Relaxed surfaces of In15GaS16 (Pm)

Miller indices refer to the conventional cell with roughly a = 9.0 Å, b = 7.9 Å, c = 10.7 Å, beta = 90.1°. A slab's termination, or an adsorbate's site, needn't be the most stable one. Unless it was free, the lattice is the bulk crystal's, which may come from another functional.

A (100) slab (2 Ga, 30 In and 32 S atoms), relaxed in r2SCAN+rVV10 with the first 40 atoms held:
64
Lattice="7.8697 0 0 0 10.6426 0 0 0 34.2982" pbc="T T F"
S 0 3.698 11.689
S 3.935 3.693 11.724
In 0 9.378 12.149
In 3.935 9.389 12.142
In 1.949 4.034 13.319
In 5.92 4.034 13.319
S 1.981 9.023 13.735
S 5.889 9.023 13.735
S 1.937 1.599 13.959
S 5.933 1.599 13.959
In 1.962 6.601 14.397
In 5.908 6.601 14.397
In 3.935 1.284 15.515
In 0 1.108 15.612
S 3.935 6.946 16.003
S 0 7.066 15.993
S 0 3.633 16.152
S 3.935 3.712 16.156
In 3.935 9.383 16.592
Ga 0 9.293 16.733
In 1.949 4.067 17.744
In 5.92 4.067 17.744
S 1.881 9.038 18.146
S 5.989 9.038 18.146
S 1.966 1.641 18.405
S 5.903 1.641 18.405
In 1.945 6.611 18.85
In 5.925 6.611 18.85
In 0 1.285 20.013
In 3.935 1.294 20.005
S 3.935 6.995 20.408
S 0 6.962 20.482
S 0 3.713 20.67
S 3.935 3.707 20.706
In 0 9.393 21.131
In 3.935 9.404 21.124
In 1.949 4.049 22.301
In 5.92 4.049 22.301
S 1.981 9.038 22.717
S 5.889 9.038 22.717
S 0 3.933 6.758
S 3.935 3.926 6.756
In 1.967 3.678 8.109
In 5.902 3.678 8.109
S 1.968 1.433 9.324
S 5.901 1.433 9.324
In 1.971 5.833 10.037
In 5.899 5.833 10.037
In 0 1.252 10.873
In 3.935 1.26 10.875
S 0 7.098 11.128
S 3.935 7.103 11.124
S 1.931 1.812 23.397
S 5.938 1.812 23.397
In 1.96 6.593 23.532
In 5.91 6.593 23.532
In 3.935 0.586 24.381
In 0 0.388 24.458
S 3.935 6.73 25.075
S 0 6.863 25.099
Ga 0 8.907 26.244
In 3.935 9.012 26.186
S 1.849 9.216 27.442
S 6.021 9.216 27.442

A (101) slab (2 Ga, 30 In and 32 S atoms), relaxed in r2SCAN+rVV10 with the first 32 atoms held:
64
Lattice="7.8697 0 0 0 13.9375 0 0 0 26.5876" pbc="T T F"
S 1.937 13.794 10.656
S 5.933 13.794 10.656
S 0 2.825 11.022
S 3.935 2.888 10.974
In 0 10.437 11.117
In 3.935 10.442 11.105
In 1.945 6.841 11.166
In 5.925 6.841 11.166
In 3.935 0.618 12.049
In 1.949 4.182 11.96
In 5.92 4.182 11.96
S 3.935 8.138 12.11
In 0 0.546 12.236
S 0 8.161 12.188
S 1.981 11.189 12.559
S 5.889 11.189 12.559
S 1.966 2.754 14.029
S 5.903 2.754 14.029
S 0 5.798 14.426
S 3.935 5.816 14.456
In 3.935 13.305 14.512
In 1.962 9.762 14.626
In 5.908 9.762 14.626
Ga 0 13.327 14.677
In 0 3.517 15.487
In 3.935 3.519 15.475
In 1.949 7.105 15.456
In 5.92 7.105 15.456
S 0 11.147 15.546
S 3.935 11.062 15.631
S 1.881 0.105 15.922
S 5.989 0.105 15.922
S 3.935 4.515 6.137
S 0 4.661 6.418
In 3.935 8.408 6.386
S 2.037 10.365 7.208
S 5.832 10.365 7.208
In 2.133 3.578 7.445
In 5.736 3.578 7.445
S 0 13.638 7.451
S 3.935 13.73 7.482
Ga 0 6.19 8.036
In 1.926 0.968 8.444
In 5.944 0.968 8.444
In 0 11.177 8.383
In 3.935 11.364 8.464
S 2.038 6.594 8.674
S 5.831 6.594 8.674
S 1.699 7.291 17.933
S 6.17 7.291 17.933
In 0 2.67 18.159
In 3.935 2.823 18.21
In 1.961 13.041 18.184
In 5.908 13.041 18.184
In 3.935 7.549 18.641
S 3.935 0.359 19.091
S 0 0.314 19.186
In 1.81 10.458 19.248
In 6.059 10.458 19.248
S 1.916 3.639 19.419
S 5.954 3.639 19.419
In 0 5.623 20.208
S 3.935 9.391 20.261
S 0 9.473 20.512

A (10-1) slab (2 Ga, 30 In and 32 S atoms), relaxed in r2SCAN+rVV10 with the first 32 atoms held:
64
Lattice="7.8697 0 0 0 13.9149 0 0 0 26.671" pbc="T T F"
S 0 2.728 10.537
S 3.935 2.786 10.591
S 1.966 13.667 10.972
S 5.903 13.667 10.972
In 1.962 6.128 11.112
In 5.908 6.128 11.112
In 0 9.7 11.188
In 3.935 9.712 11.19
In 1.949 2.032 12.033
In 5.92 2.032 12.033
In 0 12.357 11.97
In 3.935 12.37 11.97
S 1.981 8.405 12.17
S 5.889 8.405 12.17
S 3.935 5.355 12.562
S 0 5.453 12.631
S 0 13.787 14.04
S 3.935 13.76 14.063
S 1.937 10.719 14.419
S 5.933 10.719 14.419
In 1.945 3.261 14.52
In 5.925 3.261 14.52
Ga 0 6.676 14.635
In 3.935 6.836 14.585
In 0 9.277 15.364
In 3.935 9.473 15.404
S 1.881 5.569 15.549
S 5.989 5.569 15.549
In 1.949 12.992 15.501
In 5.92 12.992 15.501
S 0 2.476 15.993
S 3.935 2.548 15.957
In 1.841 8.12 6.373
S 1.66 11.958 6.649
S 5.991 12.152 6.617
S 0.092 5.93 7.003
Ga 0.054 13.278 7.301
S 2.045 2.899 7.376
S 5.82 2.976 7.387
S 3.888 6.428 7.368
In 3.647 12.798 7.895
In 6.171 10.188 8.015
In 7.842 1.791 8.236
In 3.954 1.625 8.403
In 5.947 5.403 8.373
In 1.988 5.22 8.452
S 3.844 10.19 8.699
S 0.044 8.852 8.853
S 7.686 8.933 17.847
S 3.992 10.229 17.767
In 0.03 3.639 18.188
In 2.013 13.693 18.246
In 5.963 13.857 18.174
In 3.918 3.352 18.295
In 2.102 9.094 18.587
In 7.69 6.362 18.906
S 1.888 2.231 19.177
S 6.002 2.303 19.183
In 4.068 5.902 19.346
S 7.853 12.678 19.313
S 4.04 13.196 19.611
S 2.012 7.214 20.123
S 5.83 7.204 20.284
In 5.756 10.976 20.27

A (110) slab (2 Ga, 30 In and 32 S atoms), relaxed in r2SCAN+rVV10 with the first 32 atoms held:
64
Lattice="10.6426 0 0 0.0148 11.9418 0 0 0 23.9662" pbc="T T F"
In 9.372 3.797 10.135
In 6.59 6.788 10.106
In 9.374 9.773 10.131
In 6.609 0.792 10.176
S 1.619 6.44 10.319
S 1.62 0.458 10.427
S 3.695 3.444 10.444
S 3.711 9.406 10.452
S 9.043 0.318 10.608
S 6.944 3.303 10.568
S 9.016 6.302 10.554
S 6.945 9.291 10.553
In 4.046 5.953 10.831
In 1.274 8.963 10.84
In 1.265 2.956 10.872
In 4.057 11.915 10.877
In 6.609 3.361 13.109
In 9.363 6.396 13.089
In 6.59 9.405 13.092
In 9.534 0.352 13.154
S 3.577 0.065 13.405
S 1.62 3.068 13.407
S 3.663 6.093 13.355
S 1.619 9.148 13.409
S 9.043 2.871 13.521
S 9.016 8.897 13.515
S 7.025 11.887 13.51
S 6.95 5.869 13.551
In 4.042 2.559 13.829
In 1.254 5.554 13.827
In 4.046 8.576 13.825
Ga 1.364 11.45 13.893
S 3.743 0.724 7.327
S 3.637 6.603 7.371
S 1.519 9.625 7.449
S 1.501 3.801 7.51
S 8.933 3.486 7.628
S 7.084 6.487 7.617
S 8.961 9.442 7.628
S 6.995 0.484 7.665
In 9.454 0.97 7.79
In 6.478 3.999 7.768
In 9.631 6.922 7.776
In 6.493 9.898 7.779
In 1.466 0.103 7.853
In 3.819 3.124 7.858
In 3.827 9.018 7.859
Ga 1.56 6.012 7.97
In 6.796 0.327 16.067
In 1.143 2.388 16.131
In 9.152 3.311 16.091
In 6.796 6.291 16.112
In 9.16 9.274 16.096
In 4.148 5.373 16.19
In 1.162 8.378 16.182
In 4.163 11.348 16.153
S 1.666 11.786 16.194
S 3.606 2.851 16.343
S 1.685 5.857 16.326
S 3.628 8.836 16.344
S 6.834 2.747 16.528
S 6.845 8.718 16.549
S 9.126 11.703 16.525
S 9.102 5.723 16.595
